Relaxed crystal structures

TiIn2Sn (P4/mmm), relaxed in r2SCAN:
{"group": "P4/mmm", "cell": {"a": 3.061, "c": 9.935}, "sites": [["Ti", "1a", 0, 0, 0], ["In", "2h", 0.5, 0.5, 0.2046], ["Sn", "1d", 0.5, 0.5, 0.5]]}

TiIn2Sn (P-62m), relaxed in r2SCAN:
{"group": "P-62m", "cell": {"a": 10.195, "c": 3.004}, "sites": [["Ti", "3g", 0.4178, 0, 0.5], ["Sn", "3f", 0.1691, 0, 0], ["In", "6j", 0.4738, 0.292, 0]]}

TiIn2Sn (P-62m), no spin, relaxed in r2SCAN:
{"group": "P-62m", "cell": {"a": 10.171, "c": 2.997}, "sites": [["Ti", "3f", 0.4177, 0, 0], ["In", "6k", 0.1819, 0.708, 0.5], ["Sn", "3g", 0.1696, 0, 0.5]]}

TiIn2Sn (I4/mmm), relaxed in r2SCAN:
{"group": "I4/mmm", "cell": {"a": 4.183, "c": 9.753}, "sites": [["Ti", "2a", 0, 0, 0], ["Sn", "2b", 0, 0, 0.5], ["In", "4d", 0, 0.5, 0.25]]}

TiIn2Sn (Cmce), relaxed in r2SCAN:
{"group": "Cmce", "cell": {"a": 18.127, "b": 6.704, "c": 6.724}, "sites": [["Ti", "8d", 0.0724, 0, 0], ["Sn", "8f", 0, 0.1516, 0.3477], ["In", "16g", 0.1691, 0.2425, 0.2552]]}

TiSn3 (Cmce), no spin, relaxed in r2SCAN:
{"group": "Cmce", "cell": {"a": 17.943, "b": 6.709, "c": 6.704}, "sites": [["Ti", "8d", 0.0809, 0, 0], ["Sn", "8f", 0, 0.1532, 0.3468], ["Sn", "16g", 0.1676, 0.2507, 0.247]]}

TiIn2Sn (Pmma), relaxed in r2SCAN:
{"group": "Pmma", "cell": {"a": 7.974, "b": 3.057, "c": 7.379}, "sites": [["Ti", "2f", 0.25, 0.5, 0.0948], ["Sn", "2e", 0.25, 0, 0.4382], ["In", "4i", 0.5633, 0, 0.1968]]}

Ti2In4Sn (P4/mbm), relaxed in r2SCAN:
{"group": "P4/mbm", "cell": {"a": 10.048, "c": 3.007}, "sites": [["Ti", "4h", 0.1739, 0.6739, 0.5], ["Sn", "2d", 0, 0.5, 0], ["In", "8i", 0.0688, 0.2047, 0]]}

TiIn2Sn (P2/m), relaxed in r2SCAN:
{"group": "P2/m", "cell": {"a": 59.692, "b": 3.013, "c": 10.026, "beta": 89.19}, "sites": [["Ti", "2n", 0.0293, 0.5, 0.3237], ["Ti", "2n", 0.0549, 0.5, 0.8215], ["Ti", "2n", 0.1135, 0.5, 0.1643], ["Ti", "2n", 0.1392, 0.5, 0.6623], ["Ti", "2n", 0.1977, 0.5, 0.3098], ["Ti", "2n", 0.2233, 0.5, 0.8076], ["Ti", "2n", 0.2819, 0.5, 0.1501], ["Ti", "2n", 0.3073, 0.5, 0.6488], ["Ti", "2n", 0.3655, 0.5, 0.2947], ["Ti", "2n", 0.3933, 0.5, 0.795], ["Sn", "1c", 0, 0, 0.5], ["Sn", "2m", 0.0842, 0, 0.993], ["Sn", "2m", 0.1684, 0, 0.4859], ["Sn", "2m", 0.2527, 0, 0.9786], ["Sn", "2m", 0.3365, 0, 0.4728], ["Sn", "2m", 0.4243, 0, 0.9709], ["Sn", "2m", 0.4323, 0, 0.6675], ["Sn", "2m", 0.453, 0, 0.3868], ["Sn", "2m", 0.4713, 0, 0.085], ["Sn", "2m", 0.4796, 0, 0.7822], ["Sn", "1g", 0.5, 0, 0.5], ["In", "2m", 0.0116, 0, 0.7946], ["In", "2m", 0.0345, 0, 0.0661], ["In", "2m", 0.0497, 0, 0.5649], ["In", "2m", 0.0726, 0, 0.2895], ["In", "2m", 0.0958, 0, 0.6964], ["In", "2m", 0.1187, 0, 0.421], ["In", "2m", 0.1339, 0, 0.9198], ["In", "2m", 0.1568, 0, 0.1913], ["In", "2m", 0.18, 0, 0.7805], ["In", "2m", 0.203, 0, 0.0521], ["In", "2m", 0.2181, 0, 0.5508], ["In", "2m", 0.241, 0, 0.2751], ["In", "2m", 0.2642, 0, 0.6822], ["In", "2m", 0.2871, 0, 0.4062], ["In", "2m", 0.3025, 0, 0.9055], ["In", "2m", 0.3256, 0, 0.1754], ["In", "2m", 0.349, 0, 0.768], ["In", "2m", 0.3731, 0, 0.0365], ["In", "2m", 0.3857, 0, 0.5379], ["In", "2m", 0.4086, 0, 0.263]]}

TiIn2Sn (Pbam), relaxed in r2SCAN:
{"group": "Pbam", "cell": {"a": 35.563, "b": 10.066, "c": 3.018}, "sites": [["Ti", "4h", 0.0832, 0.2306, 0.5], ["Ti", "4h", 0.1315, 0.724, 0.5], ["Ti", "4h", 0.2286, 0.3754, 0.5], ["Sn", "4g", 0.0172, 0.3571, 0], ["Sn", "4g", 0.0379, 0.0471, 0], ["Sn", "4g", 0.1803, 0.5499, 0], ["In", "4g", 0.0596, 0.7571, 0], ["In", "4g", 0.0975, 0.4841, 0], ["In", "4g", 0.1212, 0.9837, 0], ["In", "4g", 0.1584, 0.2558, 0], ["In", "4g", 0.199, 0.8453, 0], ["In", "4g", 0.2362, 0.1193, 0]]}

TiIn2Sn (P2/m), relaxed in r2SCAN:
{"group": "P2/m", "cell": {"a": 23.909, "b": 3.012, "c": 10.026, "beta": 93.9}, "sites": [["Ti", "2n", 0.0733, 0.5, 0.6858], ["Ti", "2n", 0.1365, 0.5, 0.1957], ["Ti", "2n", 0.2829, 0.5, 0.8728], ["Ti", "2n", 0.3517, 0.5, 0.3864], ["Sn", "1c", 0, 0, 0.5], ["Sn", "2m", 0.2104, 0, 0.0354], ["Sn", "2m", 0.432, 0, 0.576], ["Sn", "2m", 0.3879, 0, 0.8529], ["Sn", "1d", 0.5, 0, 0], ["In", "2m", 0.0287, 0, 0.2093], ["In", "2m", 0.0868, 0, 0.9444], ["In", "2m", 0.1245, 0, 0.451], ["In", "2m", 0.1826, 0, 0.7327], ["In", "2m", 0.2407, 0, 0.3354], ["In", "2m", 0.3002, 0, 0.6138], ["In", "2m", 0.3341, 0, 0.1271], ["In", "2m", 0.4527, 0, 0.276]]}

TiIn2Sn (P2/m), relaxed in r2SCAN:
{"group": "P2/m", "cell": {"a": 12.602, "b": 3.006, "c": 10.068, "beta": 71.11}, "sites": [["Ti", "2n", 0.2895, 0.5, 0.7008], ["Ti", "2n", 0.1406, 0.5, 0.2582], ["In", "1c", 0, 0, 0.5], ["In", "1g", 0.5, 0, 0.5], ["In", "2m", 0.0629, 0, 0.7625], ["In", "2m", 0.1706, 0, -0.0129], ["In", "2m", 0.2486, 0, 0.4641], ["Sn", "2m", 0.348, 0, 0.1428], ["Sn", "2m", 0.4304, 0, 0.8284]]}

TiIn2Sn (Pmma), relaxed in r2SCAN:
{"group": "Pmma", "cell": {"a": 14.188, "b": 3.015, "c": 17.084}, "sites": [["Ti", "2f", 0.25, 0.5, 0.0626], ["Ti", "4j", 0.9243, 0.5, 0.2108], ["Ti", "2f", 0.25, 0.5, 0.3561], ["Sn", "2e", 0.25, 0, 0.2076], ["Sn", "2e", 0.25, 0, 0.7937], ["Sn", "4i", 0.8647, 0, 0.3576], ["In", "4i", 0.865, 0, 0.0559], ["In", "4i", 0.0672, 0, 0.1139], ["In", "4i", 0.0706, 0, 0.3005], ["In", "4i", 0.1368, 0, 0.4728]]}

TiIn2Sn (Pmn21), relaxed in r2SCAN:
{"group": "Pmn2_1", "cell": {"a": 6.034, "b": 17.821, "c": 10.037}, "sites": [["Ti", "4b", 0.2489, 0.0374, 0], ["Ti", "4b", 0.2488, 0.2432, 0.357], ["Ti", "4b", 0.2486, 0.3271, 0.8443], ["In", "2a", 0, 0.1084, 0.4725], ["In", "2a", 0, 0.1788, 0.8752], ["In", "2a", 0, 0.2984, 0.1], ["In", "2a", 0, 0.4442, 0.6917], ["In", "2a", 0, 0.4511, 0.9849], ["In", "2a", 0, 0.5493, 0.4828], ["In", "2a", 0, 0.5601, 0.1887], ["In", "2a", 0, 0.7018, 0.6013], ["In", "2a", 0, 0.7281, 0.1078], ["In", "2a", 0, 0.8217, 0.3772], ["In", "2a", 0, 0.8595, 0.6746], ["In", "2a", 0, 0.9757, 0.2463], ["Sn", "2a", 0, 0.0227, 0.7432], ["Sn", "2a", 0, 0.1397, 0.1749], ["Sn", "2a", 0, 0.2746, 0.6038], ["Sn", "2a", 0, 0.391, 0.3498], ["Sn", "2a", 0, 0.6112, 0.8546], ["Sn", "2a", 0, 0.8901, 0.9732]]}
